Relaxed surfaces of CdPd5 (C2/m)

Miller indices refer to the conventional cell with roughly a = 4.8 Å, b = 8.4 Å, c = 9.3 Å, beta = 99.4°. A slab's termination, or an adsorbate's site, needn't be the most stable one. Unless it was free, the lattice is the bulk crystal's, which may come from another functional.

A (001) slab (2 Cd and 10 Pd atoms), relaxed in RPBE:
12
Lattice="4.9347 0 0 -2.4555 4.2803 0 0 0 21.4192" pbc="T T F"
Cd 1.231 2.125 7.108
Pd 3.694 0.699 7.273
Pd -1.232 3.552 7.273
Pd 2.044 0.686 9.559
Pd -0.422 2.114 9.559
Pd 2.053 3.544 9.57
Pd 1.231 2.125 11.849
Pd 3.695 0.703 11.861
Pd -1.229 3.555 11.861
Pd 2.045 0.69 14.146
Pd -0.419 2.117 14.146
Cd 2.053 3.544 14.312

A (001) slab with H added as an adsorbate (6 Cd, 1 H and 30 Pd atoms), relaxed in RPBE with the first 18 atoms held:
37
Lattice="-7.3902 4.2803 0 -0.0236 -8.5607 0 0 0 21.4192" pbc="T T F"
Cd -6.183 -2.155 5.858
Cd -1.248 -2.155 5.858
Cd -3.704 2.125 5.858
Pd -1.255 -5.009 6.023
Pd -3.72 -3.581 6.023
Pd -3.711 -0.728 6.023
Pd -6.175 0.699 6.023
Pd -1.241 0.699 6.023
Pd -6.166 3.552 6.023
Pd -0.446 -6.447 8.309
Pd -2.906 -5.017 8.32
Pd -5.37 -3.595 8.309
Pd -0.435 -3.595 8.309
Pd -2.901 -2.166 8.309
Pd -5.361 -0.736 8.32
Pd -0.427 -0.736 8.32
Pd -2.891 0.686 8.309
Pd -5.357 2.114 8.309
Pd -1.247 -5.008 10.624
Pd -3.718 -3.578 10.623
Pd -6.183 -2.163 10.609
Pd -1.251 -2.154 10.633
Pd -3.703 -0.728 10.621
Pd -6.175 0.706 10.622
Pd -1.235 0.697 10.627
Pd -3.703 2.119 10.612
Pd -6.16 3.557 10.643
Pd -0.43 -6.461 12.914
Pd -0.415 -3.609 12.922
Pd -2.884 -2.2 12.948
Pd -2.878 0.672 12.913
Pd -5.345 2.095 12.922
Pd -5.339 -3.618 12.952
Cd -2.88 -5.058 13.071
Cd -5.355 -0.746 13.055
Cd -0.416 -0.75 13.086
H -4.182 -2.78 13.939

A (001) slab with H added as an adsorbate (6 Cd, 1 H and 30 Pd atoms), relaxed in RPBE with the first 18 atoms held:
37
Lattice="-7.3902 4.2803 0 -0.0236 -8.5607 0 0 0 21.4192" pbc="T T F"
Cd -6.183 -2.155 5.858
Cd -1.248 -2.155 5.858
Cd -3.704 2.125 5.858
Pd -1.255 -5.009 6.023
Pd -3.72 -3.581 6.023
Pd -3.711 -0.728 6.023
Pd -6.175 0.699 6.023
Pd -1.241 0.699 6.023
Pd -6.166 3.552 6.023
Pd -0.446 -6.447 8.309
Pd -2.906 -5.017 8.32
Pd -5.37 -3.595 8.309
Pd -0.435 -3.595 8.309
Pd -2.901 -2.166 8.309
Pd -5.361 -0.736 8.32
Pd -0.427 -0.736 8.32
Pd -2.891 0.686 8.309
Pd -5.357 2.114 8.309
Pd -1.245 -5.008 10.631
Pd -3.711 -3.577 10.622
Pd -6.181 -2.161 10.618
Pd -1.249 -2.156 10.624
Pd -3.709 -0.727 10.626
Pd -6.17 0.707 10.632
Pd -1.233 0.701 10.627
Pd -3.701 2.126 10.613
Pd -6.156 3.554 10.63
Pd -0.425 -6.444 12.912
Pd -0.432 -3.594 12.926
Pd -2.903 -2.179 12.912
Pd -2.887 0.691 12.911
Pd -5.365 2.13 12.915
Pd -5.36 -3.587 12.972
Cd -2.907 -5.027 13.082
Cd -5.352 -0.734 13.088
Cd -0.432 -0.733 13.087
H -5.172 -3.612 14.52

A (001) slab with S added as an adsorbate (6 Cd, 30 Pd and 1 S atoms), relaxed in RPBE with the first 18 atoms held:
37
Lattice="-7.3902 4.2803 0 -0.0236 -8.5607 0 0 0 21.4192" pbc="T T F"
Cd -6.183 -2.155 5.858
Cd -1.248 -2.155 5.858
Cd -3.704 2.125 5.858
Pd -1.255 -5.009 6.023
Pd -3.72 -3.581 6.023
Pd -3.711 -0.728 6.023
Pd -6.175 0.699 6.023
Pd -1.241 0.699 6.023
Pd -6.166 3.552 6.023
Pd -0.446 -6.447 8.309
Pd -2.906 -5.017 8.32
Pd -5.37 -3.595 8.309
Pd -0.435 -3.595 8.309
Pd -2.901 -2.166 8.309
Pd -5.361 -0.736 8.32
Pd -0.427 -0.736 8.32
Pd -2.891 0.686 8.309
Pd -5.357 2.114 8.309
Pd -3.717 -6.417 10.618
Pd -1.251 -4.992 10.629
Pd -3.708 -3.57 10.629
Pd -1.248 -2.155 10.618
Pd -6.173 -2.138 10.609
Pd -3.702 -0.728 10.641
Pd -6.18 0.707 10.641
Pd -1.235 0.71 10.616
Pd -6.159 3.562 10.616
Pd -0.441 -6.436 12.883
Pd -5.363 -3.585 12.883
Pd -0.363 -3.571 12.949
Pd -2.917 -2.092 12.949
Pd -2.897 0.699 12.896
Pd -5.343 2.115 12.896
Cd -2.938 -5.072 13.109
Cd -5.361 -0.736 13.092
Cd -0.401 -0.692 13.053
S -1.875 -3.238 14.653
